Relaxed structures: Cmcm CaPtO3(110) on P42/nmc ZrO2(100)

1 cell of CaPtO3(110) on 2 of ZrO2(100), with [1-10] along [001]; the film is strained by +0.6% and −2.2% in the plane and +0.5% along its normal. The learned potential PET-MAD placed the film on the substrate, for up to three pairs of terminations. DFT then relaxed up to 6 Å on each side of the interface, with the rest of the substrate held and the rest of the film rigid, and the same atoms of each slab alone.

The interface (16 Ca, 92 O, 16 Pt and 22 Zr atoms), relaxed in r2SCAN+rVV10:
146
Lattice="0 5.2012 0 -7.1917 0 0 0 0 57.6" pbc="T T F"
O -5.395 0.977 7.144
O -1.799 0.977 7.144
O -5.395 3.428 7.2
O -1.799 3.428 7.2
Zr -3.596 2.107 7.484
Zr 0 2.107 7.484
Zr -5.393 4.759 8.749
Zr -1.797 4.759 8.749
O -7.19 0.749 9.003
O -3.594 0.749 9.003
O -3.597 3.389 9.037
O -0.001 3.389 9.037
O -5.396 4.185 10.813
O -1.8 4.185 10.813
O -5.393 1.598 10.968
O -1.797 1.598 10.968
Zr -7.189 2.546 10.971
Zr -3.593 2.546 10.971
Zr -5.394 0 12.655
Zr -1.798 0 12.655
O -3.596 1.041 12.655
O 0 1.041 12.655
O -3.596 3.642 12.655
O 0 3.642 12.655
O -5.394 1.559 14.453
O -1.798 1.559 14.453
Zr -3.596 2.601 14.453
Zr 0 2.601 14.453
O -5.394 4.16 14.453
O -1.798 4.16 14.453
Zr -5.394 0 16.251
Zr -1.798 0 16.251
O -3.596 1.041 16.251
O 0 1.041 16.251
O -3.596 3.642 16.251
O 0 3.642 16.251
O -5.394 1.559 18.049
O -1.798 1.559 18.049
Zr -3.596 2.601 18.049
Zr 0 2.601 18.049
O -5.394 4.16 18.049
O -1.798 4.16 18.049
Zr -5.394 0 19.847
Zr -1.798 0 19.847
O -3.596 1.041 19.847
O 0 1.041 19.847
O -3.596 3.642 19.847
O 0 3.642 19.847
O -1.794 1.646 21.449
Zr -3.579 2.599 21.648
Zr -0.018 2.591 21.65
O -5.38 4.113 21.571
O -5.389 1.502 21.704
O -1.822 4.144 21.726
Zr -5.405 0.035 23.306
O -3.46 0.952 23.32
O -0.083 1.041 23.347
O -6.961 3.673 23.537
O -3.914 3.579 23.608
Zr -1.713 4.895 23.661
O -5.355 1.238 25.147
Zr -3.405 2.125 25.106
O -1.83 3.471 25.079
O -1.764 0.96 25.242
Zr -0.094 2.3 25.251
O -6.446 3.875 26.389
O -0.239 1.663 27.212
O -3.375 1.79 27.15
Ca -5.427 0.511 27.449
O -1.818 4.07 27.881
Pt -7.16 3.355 28.219
Pt -3.561 3.363 28.327
O -5.392 2.578 28.574
Ca -1.804 0.924 28.776
O -6.879 5.053 29.358
O -3.957 5.084 29.38
O -0.46 2.666 30.099
O -3.398 2.657 30.213
Ca -5.5 1.45 30.51
O -1.871 5.139 30.909
Pt -0.078 4.324 31.227
Pt -3.673 4.342 31.259
O -5.475 3.513 31.515
Ca -1.847 1.949 31.953
O -6.913 0.794 32.36
O -4.002 0.818 32.359
O -3.34 3.595 33.118
O -0.421 3.589 33.116
Ca -5.463 2.424 33.49
O -1.866 0.887 33.974
Pt -3.665 0.073 34.237
Pt -0.07 0.072 34.237
O -5.465 4.46 34.5
Ca -1.865 2.922 34.984
O -6.909 1.755 35.357
O -3.992 1.75 35.354
O -3.34 4.556 36.127
O -0.421 4.55 36.125
Ca -5.463 3.385 36.499
O -1.866 1.848 36.983
Pt -3.665 1.034 37.246
Pt -0.07 1.032 37.246
O -5.465 0.22 37.509
Ca -1.865 3.882 37.993
O -6.909 2.716 38.366
O -3.992 2.711 38.363
O -3.34 0.316 39.136
O -0.421 0.31 39.134
Ca -5.463 4.346 39.508
O -1.866 2.809 39.992
Pt -3.665 1.995 40.255
Pt -0.07 1.993 40.255
O -5.465 1.181 40.518
Ca -1.865 4.843 41.002
O -6.909 3.677 41.375
O -3.992 3.672 41.372
O -3.34 1.276 42.145
O -0.421 1.271 42.143
Ca -5.463 0.106 42.517
O -1.866 3.77 43.001
Pt -3.665 2.956 43.264
Pt -0.07 2.954 43.264
O -5.465 2.142 43.527
Ca -1.865 0.603 44.011
O -6.909 4.638 44.384
O -3.992 4.633 44.381
O -3.34 2.237 45.154
O -0.421 2.232 45.152
Ca -5.464 1.118 45.568
O -1.87 4.72 45.99
Pt -3.67 3.91 46.276
Pt -0.07 3.908 46.276
O -5.466 3.116 46.641
Ca -1.874 1.639 46.954
O -6.951 0.379 47.334
O -3.979 0.383 47.332
O -3.351 3.281 48.19
O -0.397 3.279 48.186
O -1.875 0.639 48.919
Ca -5.469 2.364 48.928
Pt -3.712 5.136 49.253
Pt -0.037 5.134 49.254
O -5.471 4.443 49.745
Ca -1.875 2.559 50.014
O -7.095 1.412 50.423
O -3.848 1.411 50.426

The strained slab of Cmcm CaPtO3(110) alone (16 Ca, 48 O and 16 Pt atoms), relaxed in r2SCAN+rVV10:
80
Lattice="0 5.2012 0 -7.1917 0 0 0 0 38.4" pbc="T T F"
O -3.481 1.649 7.587
O -0.233 1.649 7.587
Ca -5.453 0.473 7.975
O -1.857 3.838 8.226
Pt -3.628 3.137 8.724
Pt -0.086 3.137 8.724
Ca -1.857 0.697 9.058
O -5.453 2.405 9.063
O -6.922 4.985 9.775
O -3.983 4.986 9.774
O -3.342 2.667 10.631
O -0.374 2.667 10.63
Ca -5.452 1.389 11.006
O -1.857 5.135 11.321
Pt -3.655 4.33 11.682
Pt -0.06 4.329 11.682
O -5.453 3.506 11.96
Ca -1.856 1.929 12.393
O -6.912 0.809 12.805
O -3.985 0.812 12.804
O -3.322 3.603 13.566
O -0.404 3.598 13.564
Ca -5.446 2.433 13.938
O -1.849 0.895 14.423
Pt -3.648 0.081 14.685
Pt -0.052 0.08 14.685
O -5.448 4.468 14.948
Ca -1.847 2.93 15.432
O -6.892 1.763 15.805
O -3.975 1.759 15.803
O -3.322 4.564 16.575
O -0.404 4.559 16.573
Ca -5.446 3.394 16.947
O -1.849 1.856 17.432
Pt -3.648 1.042 17.694
Pt -0.052 1.041 17.694
O -5.448 0.228 17.957
Ca -1.847 3.891 18.441
O -6.892 2.724 18.814
O -3.975 2.72 18.811
O -3.322 0.324 19.584
O -0.404 0.318 19.582
Ca -5.446 4.354 19.956
O -1.849 2.817 20.441
Pt -3.648 2.003 20.703
Pt -0.052 2.002 20.703
O -5.448 1.189 20.966
Ca -1.847 4.852 21.45
O -6.892 3.685 21.823
O -3.975 3.681 21.82
O -3.322 1.285 22.593
O -0.404 1.279 22.591
Ca -5.446 0.114 22.965
O -1.849 3.778 23.45
Pt -3.648 2.964 23.712
Pt -0.052 2.963 23.712
O -5.448 2.15 23.975
Ca -1.847 0.612 24.459
O -6.892 4.646 24.832
O -3.975 4.641 24.829
O -3.322 2.246 25.602
O -0.404 2.24 25.6
Ca -5.447 1.126 26.017
O -1.852 4.728 26.438
Pt -3.653 3.919 26.724
Pt -0.052 3.916 26.724
O -5.449 3.124 27.089
Ca -1.857 1.647 27.402
O -6.934 0.387 27.782
O -3.962 0.391 27.78
O -3.333 3.29 28.638
O -0.38 3.287 28.634
O -1.858 0.648 29.367
Ca -5.452 2.373 29.376
Pt -3.694 5.144 29.702
Pt -0.02 5.143 29.702
O -5.454 4.451 30.194
Ca -1.858 2.568 30.462
O -7.077 1.42 30.871
O -3.831 1.419 30.874

The interface (16 Ca, 92 O, 16 Pt and 22 Zr atoms), relaxed in r2SCAN+rVV10:
146
Lattice="0 5.2012 0 -7.1917 0 0 0 0 57.6" pbc="T T F"
O -5.395 0.977 6.778
O -1.799 0.977 6.778
O -5.395 3.428 6.833
O -1.799 3.428 6.833
Zr -3.596 2.107 7.117
Zr 0 2.107 7.117
Zr -5.393 4.759 8.383
Zr -1.797 4.759 8.383
O -7.19 0.749 8.637
O -3.594 0.749 8.637
O -3.597 3.389 8.67
O -0.001 3.389 8.67
O -5.396 4.185 10.447
O -1.8 4.185 10.447
O -5.393 1.598 10.601
O -1.797 1.598 10.601
Zr -7.189 2.546 10.604
Zr -3.593 2.546 10.604
Zr -5.394 0 12.289
Zr -1.798 0 12.289
O -3.596 1.041 12.289
O 0 1.041 12.289
O -3.596 3.642 12.289
O 0 3.642 12.289
O -5.394 1.559 14.087
O -1.798 1.559 14.087
Zr -3.596 2.601 14.087
Zr 0 2.601 14.087
O -5.394 4.16 14.087
O -1.798 4.16 14.087
Zr -5.394 0 15.885
Zr -1.798 0 15.885
O -3.596 1.041 15.885
O 0 1.041 15.885
O -3.596 3.642 15.885
O 0 3.642 15.885
O -5.394 1.559 17.683
O -1.798 1.559 17.683
Zr -3.596 2.601 17.683
Zr 0 2.601 17.683
O -5.394 4.16 17.683
O -1.798 4.16 17.683
Zr -5.394 0 19.48
Zr -1.798 0 19.48
O -3.596 1.041 19.48
O 0 1.041 19.48
O -3.596 3.642 19.48
O 0 3.642 19.48
O -1.768 1.518 21.184
Zr -0.072 2.632 21.258
O -1.897 4.081 21.288
O -5.229 4.244 21.262
Zr -3.652 2.668 21.354
O -5.483 1.605 21.455
O -7.104 3.938 22.874
O -3.423 1.206 23.034
Zr -1.838 5.155 23.013
Zr -5.356 0.176 23.177
O -3.704 3.876 23.189
O -0.295 1.31 23.35
O -5.285 1.795 24.523
Zr -7.064 2.815 24.718
O -1.688 4.093 24.846
O -5.645 4.285 25.017
Zr -3.828 3.097 25.125
O -2.814 1.766 26.206
O -0.1 1.801 26.454
Ca -1.593 0.078 26.856
O -3.638 4.137 26.949
O -4.893 1.805 27.717
Pt -3.085 2.563 28.056
Pt -6.712 2.525 28.162
O -1.248 3.436 28.241
Ca -4.741 5.005 28.744
O -2.603 0.909 29.171
O -6.821 0.886 29.259
O -3.325 3.326 29.949
O -6.208 3.348 29.975
Ca -1.193 4.517 30.259
O -4.729 0.841 30.803
Pt -6.525 1.656 31.092
Pt -2.938 1.659 31.059
O -1.139 2.489 31.3
Ca -4.732 4.014 31.792
O -6.868 5.18 32.19
O -2.573 5.189 32.181
O -6.194 2.398 32.94
O -3.276 2.404 32.937
Ca -1.126 3.569 33.312
O -4.721 5.106 33.796
Pt -6.52 0.719 34.058
Pt -2.924 0.72 34.059
O -1.128 1.533 34.321
Ca -4.719 3.072 34.806
O -6.847 4.243 35.176
O -2.572 4.238 35.178
O -6.194 1.437 35.949
O -3.276 1.443 35.946
Ca -1.126 2.608 36.321
O -4.721 4.145 36.805
Pt -6.52 4.96 37.067
Pt -2.924 4.961 37.068
O -1.128 0.572 37.33
Ca -4.719 2.111 37.815
O -6.847 3.282 38.185
O -2.572 3.277 38.187
O -6.194 0.476 38.958
O -3.276 0.482 38.955
Ca -1.126 1.647 39.33
O -4.721 3.184 39.814
Pt -6.52 3.999 40.076
Pt -2.924 4 40.077
O -1.128 4.813 40.339
Ca -4.719 1.15 40.824
O -6.847 2.321 41.194
O -2.572 2.316 41.196
O -6.194 4.717 41.967
O -3.276 4.722 41.964
Ca -1.126 0.686 42.339
O -4.721 2.224 42.823
Pt -6.52 3.038 43.085
Pt -2.924 3.039 43.086
O -1.128 3.852 43.348
Ca -4.719 0.189 43.833
O -6.847 1.36 44.203
O -2.572 1.355 44.205
O -6.194 3.756 44.976
O -3.276 3.761 44.973
Ca -1.095 4.916 45.368
O -4.725 1.262 45.835
Pt -6.527 2.059 46.077
Pt -2.93 2.099 46.086
O -1.13 2.881 46.364
Ca -4.732 4.431 46.886
O -6.851 0.39 47.234
O -2.607 0.428 47.165
O -6.174 2.789 47.922
O -3.2 2.801 47.995
Ca -1.052 3.845 48.457
O -4.568 0.228 48.944
Pt -2.67 1.011 49.072
Pt -6.269 1.223 49.14
O -0.953 1.856 49.518
Ca -4.186 3.514 50.103
O -2.28 4.705 50.191
O -5.575 1.856 50.771

The strained slab of Cmcm CaPtO3(110) alone (16 Ca, 48 O and 16 Pt atoms), relaxed in r2SCAN+rVV10:
80
Lattice="0 5.2012 0 -7.1917 0 0 0 0 38.4" pbc="T T F"
O -6.991 1.828 7.05
O -3.173 4.242 7.633
Ca -1.26 0.232 7.669
O -4.459 1.878 8.299
Pt -6.324 2.539 8.649
Pt -2.75 2.731 8.72
O -0.853 3.528 8.832
Ca -4.404 5.087 9.347
O -2.207 0.962 9.782
O -6.444 0.987 9.88
O -5.741 3.394 10.55
O -2.805 3.352 10.625
Ca -0.695 4.557 10.878
O -4.286 0.895 11.408
Pt -6.08 1.727 11.698
Pt -2.484 1.688 11.688
O -0.69 2.535 11.934
Ca -4.313 4.07 12.414
O -6.43 0.039 12.806
O -2.139 0.018 12.8
O -5.748 2.441 13.562
O -2.829 2.447 13.56
Ca -0.68 3.612 13.934
O -4.275 5.149 14.418
Pt -6.074 0.762 14.681
Pt -2.478 0.763 14.681
O -0.681 1.576 14.943
Ca -4.273 3.114 15.428
O -6.4 4.286 15.798
O -2.125 4.281 15.8
O -5.748 1.48 16.571
O -2.829 1.486 16.569
Ca -0.68 2.651 16.943
O -4.275 4.188 17.427
Pt -6.074 5.002 17.689
Pt -2.478 5.003 17.69
O -0.681 0.615 17.952
Ca -4.273 2.154 18.437
O -6.4 3.325 18.807
O -2.125 3.32 18.809
O -5.748 0.519 19.58
O -2.829 0.525 19.578
Ca -0.68 1.69 19.952
O -4.275 3.227 20.436
Pt -6.074 4.041 20.698
Pt -2.478 4.043 20.699
O -0.681 4.855 20.961
Ca -4.273 1.193 21.446
O -6.4 2.364 21.816
O -2.125 2.359 21.819
O -5.748 4.76 22.589
O -2.829 4.765 22.587
Ca -0.68 0.729 22.961
O -4.275 2.266 23.445
Pt -6.074 3.08 23.707
Pt -2.478 3.082 23.708
O -0.681 3.894 23.97
Ca -4.273 0.232 24.455
O -6.4 1.403 24.825
O -2.125 1.398 24.828
O -5.748 3.799 25.598
O -2.829 3.804 25.595
Ca -0.649 4.958 25.99
O -4.279 1.305 26.457
Pt -6.081 2.102 26.699
Pt -2.484 2.141 26.708
O -0.684 2.924 26.986
Ca -4.286 4.474 27.508
O -2.161 0.471 27.787
O -6.405 0.433 27.856
O -5.728 2.832 28.544
O -2.754 2.844 28.617
Ca -0.606 3.888 29.079
O -4.122 0.271 29.566
Pt -2.224 1.054 29.694
Pt -5.823 1.266 29.762
O -0.507 1.899 30.14
Ca -3.739 3.557 30.725
O -1.834 4.748 30.813
O -5.129 1.899 31.393
